Relaxed point defects in Y2VAlO6 (P21/c)

Each is one defect in a periodic cell, named by the atoms that it adds and removes. Nearby atoms may have rearranged, and its site needn't be the most stable one. Unless it was free, the lattice is the bulk crystal's, which may come from another functional.

One O vacancy (Al8O47V8Y16, net moment 16 μB), relaxed in r2SCAN:
79
Lattice="0 10.4485 0 -7.5393 -5.2243 -5.429 -15.1358 20.897 -0.0011" pbc="T T T"
V -7.545 2.611 -5.421
V -15.096 7.828 -5.424
Al -11.316 7.823 -5.428
Al -18.878 13.069 -5.422
Al -18.894 18.286 -5.417
V -7.519 -2.545 -5.345
O -9.486 8.323 -5.256
O -17.08 13.578 -5.259
O -17.089 18.791 -5.255
O -9.518 3.143 -5.247
Y -13.174 5.141 -5.099
Y -13.153 10.381 -5.109
Y -20.72 15.593 -5.088
Y -20.694 20.868 -5.129
O -7.901 1.015 -4.35
O -15.534 11.465 -4.361
O -10.933 6.281 -4.321
O -7.907 6.292 -4.325
O -10.931 11.511 -4.315
O -18.521 16.732 -4.32
O -15.52 16.675 -4.345
O -18.531 21.957 -4.315
O -7.151 3.641 -3.786
O -11.686 8.892 -3.82
O -14.712 14.082 -3.795
O -11.724 14.117 -3.819
O -19.284 19.347 -3.822
O -14.715 19.303 -3.795
O -19.274 24.571 -3.816
Y -9.512 7.755 -3.022
Y -9.487 12.991 -3.022
Y -17.055 18.209 -3.042
Y -17.048 23.432 -3.037
O -5.601 0.483 -2.891
O -5.56 5.728 -2.869
O -13.131 10.949 -2.891
O -13.13 16.187 -2.878
V -7.546 10.388 -2.779
Al -3.771 -0.015 -2.707
V -7.548 5.228 -2.707
Al -3.759 5.22 -2.704
Al -11.328 10.451 -2.718
V -15.108 15.669 -2.7
Al -11.336 15.655 -2.717
V -15.115 20.891 -2.718
O -9.498 9.95 -2.57
O -9.532 15.163 -2.536
O -17.101 20.38 -2.541
O -17.094 25.605 -2.532
Y -5.623 2.673 -2.379
Y -5.633 7.905 -2.394
Y -13.21 13.108 -2.374
Y -13.173 18.359 -2.383
O -15.511 22.495 -1.662
O -3.402 1.54 -1.607
O -7.936 6.823 -1.64
O -3.378 6.766 -1.595
O -10.98 11.988 -1.597
O -7.972 12.058 -1.628
O -10.972 17.201 -1.585
O -15.508 17.278 -1.645
O -4.134 4.148 -1.096
O -7.161 9.409 -1.131
O -4.167 9.381 -1.115
O -11.729 14.583 -1.116
O -7.13 14.653 -1.076
O -11.692 19.835 -1.116
O -14.706 19.889 -1.062
O -14.746 25.109 -1.046
Y -1.92 5.286 -0.322
Y -1.894 10.545 -0.338
Y -9.502 15.737 -0.318
Y -9.495 20.98 -0.337
O -5.577 7.322 -0.177
O -5.577 12.536 -0.166
O -13.147 17.811 -0.168
O -13.182 23.019 -0.126
Al -3.774 7.842 -0.001
V -7.553 18.286 -0.005
